Relaxed structures: Nb2C

In Nb2C, a fraction x of the Nb atoms was replaced by Ta. Every composition used one cell of 9 atoms with 6 of these sites, and the atoms and the lattice relaxed.

Nb2C (P-31m), relaxed in mBEEF (VASP):
{"group": "P-31m", "cell": {"a": 5.396, "c": 4.916}, "sites": [["C", "1a", 0, 0, 0], ["C", "2d", "1/3", "2/3", 0.5], ["Nb", "6k", 0, 0.3378, 0.2497]]}

TaNb5C3 (Cm), relaxed in PBEsol (our DFT code):
{"group": "Cm", "cell": {"a": 5.385, "b": 9.323, "c": 4.919, "beta": 90.15}, "sites": [["C", "2a", 0.4988, 0.5, 0.9994], ["C", "4b", 0.0003, 0.3339, 0.5006], ["Nb", "2a", 0.3371, 0, 0.2481], ["Nb", "4b", 0.1685, 0.1685, 0.7501], ["Nb", "4b", 0.3315, 0.3315, 0.2504], ["Ta", "2a", 0.1633, 0.5, 0.7502]]}

TaNb5C3 (Cm), relaxed in mBEEF (VASP):
{"group": "Cm", "cell": {"a": 5.39, "b": 9.334, "c": 4.908, "beta": 90.24}, "sites": [["C", "2a", 0.4983, 0.5, 0.999], ["C", "4b", 0.0004, 0.334, 0.5009], ["Nb", "2a", 0.3381, 0, 0.2474], ["Nb", "4b", 0.1692, 0.1688, 0.7506], ["Nb", "4b", 0.331, 0.3312, 0.2501], ["Ta", "2a", 0.1624, 0.5, 0.7503]]}

TaNb5C3 (Cm), relaxed in HISS (our DFT code):
{"group": "Cm", "cell": {"a": 5.387, "b": 9.333, "c": 4.904, "beta": 90.17}, "sites": [["C", "2a", 0.0007, 0, 0.0004], ["C", "4b", 0.4998, 0.1664, 0.4996], ["Nb", "2a", 0.1613, 0.5, 0.7529], ["Nb", "4b", 0.1699, 0.1695, 0.7515], ["Nb", "4b", 0.3302, 0.3306, 0.2482], ["Ta", "2a", 0.3382, 0, 0.2482]]}

TaNbC (Cm), relaxed in mBEEF (VASP):
{"group": "Cm", "cell": {"a": 5.377, "b": 9.314, "c": 4.891, "beta": 90.0}, "sites": [["C", "2a", 0.0034, 0, 0.999], ["C", "4b", 0.4992, 0.1667, 0.5009], ["Nb", "2a", 0.162, 0.5, 0.7531], ["Nb", "4b", 0.3308, 0.331, 0.2476], ["Ta", "2a", 0.3376, 0, 0.2506], ["Ta", "4b", 0.1686, 0.1689, 0.7502]]}

TaNbC (Cm), relaxed in HISS (our DFT code):
{"group": "Cm", "cell": {"a": 5.382, "b": 9.325, "c": 4.897, "beta": 90.0}, "sites": [["C", "2a", 0.0015, 0, 0.0004], ["C", "4b", 0.4996, 0.1667, 0.4996], ["Nb", "2a", 0.1613, 0.5, 0.2469], ["Nb", "4b", 0.3305, 0.3306, 0.7528], ["Ta", "2a", 0.3387, 0, 0.7513], ["Ta", "4b", 0.1692, 0.1693, 0.2483]]}

TaNbC (Cm), relaxed in HSE06 (our DFT code):
{"group": "Cm", "cell": {"a": 5.396, "b": 9.348, "c": 4.91, "beta": 90.0}, "sites": [["C", "2a", 0.0015, 0, 0.9996], ["C", "4b", 0.4996, "1/6", 0.5004], ["Nb", "2a", 0.1616, 0.5, 0.7527], ["Nb", "4b", 0.3307, 0.3308, 0.2476], ["Ta", "2a", 0.3383, 0, 0.2492], ["Ta", "4b", 0.169, 0.1691, 0.7513]]}

Ta5NbC3 (Cm), relaxed in r2SCAN (our DFT code):
{"group": "Cm", "cell": {"a": 5.407, "b": 9.369, "c": 4.915, "beta": 90.18}, "sites": [["C", "2a", 0.0015, 0, 0.9991], ["C", "4b", 0.4996, 0.1674, 0.5009], ["Nb", "2a", 0.1619, 0.5, 0.2474], ["Ta", "2a", 0.3378, 0, 0.7504], ["Ta", "4b", 0.1689, 0.169, 0.2474], ["Ta", "4b", 0.3309, 0.3311, 0.7533]]}

Ta5NbC3 (Cm), relaxed in PBEsol (our DFT code):
{"group": "Cm", "cell": {"a": 5.374, "b": 9.312, "c": 4.897, "beta": 90.13}, "sites": [["C", "2a", 0.4989, 0.5, 0.0006], ["C", "4b", 0.0003, 0.3327, 0.4994], ["Nb", "2a", 0.3374, 0, 0.7515], ["Ta", "2a", 0.1629, 0.5, 0.2502], ["Ta", "4b", 0.1689, 0.1686, 0.2476], ["Ta", "4b", 0.3313, 0.3313, 0.7518]]}

Ta5NbC3 (Cm), relaxed in mBEEF (VASP):
{"group": "Cm", "cell": {"a": 5.366, "b": 9.295, "c": 4.874, "beta": 90.21}, "sites": [["C", "2a", 0.0016, 0, 0.9991], ["C", "4b", 0.4996, 0.1673, 0.5008], ["Nb", "2a", 0.162, 0.5, 0.2479], ["Ta", "2a", 0.3377, 0, 0.7499], ["Ta", "4b", 0.1687, 0.169, 0.248], ["Ta", "4b", 0.3311, 0.331, 0.7527]]}

Ta5NbC3 (Cm), relaxed in HISS (our DFT code):
{"group": "Cm", "cell": {"a": 5.38, "b": 9.315, "c": 4.89, "beta": 90.16}, "sites": [["C", "2a", 0.4992, 0.5, 0.0005], ["C", "4b", 0.0002, 0.333, 0.4996], ["Nb", "2a", 0.3391, 0, 0.7527], ["Ta", "2a", 0.1612, 0.5, 0.2484], ["Ta", "4b", 0.169, 0.1692, 0.2469], ["Ta", "4b", 0.331, 0.3307, 0.7527]]}

Ta2C (P-31m), relaxed in mBEEF (VASP):
{"group": "P-31m", "cell": {"a": 5.36, "c": 4.866}, "sites": [["C", "1a", 0, 0, 0], ["C", "2d", "1/3", "2/3", 0.5], ["Ta", "6k", 0, 0.3379, 0.2478]]}

Ta2C (P-31m), relaxed in HISS (our DFT code):
{"group": "P-31m", "cell": {"a": 5.377, "c": 4.887}, "sites": [["C", "1a", 0, 0, 0], ["C", "2d", "1/3", "2/3", 0.5], ["Ta", "6k", 0, 0.3385, 0.2472]]}
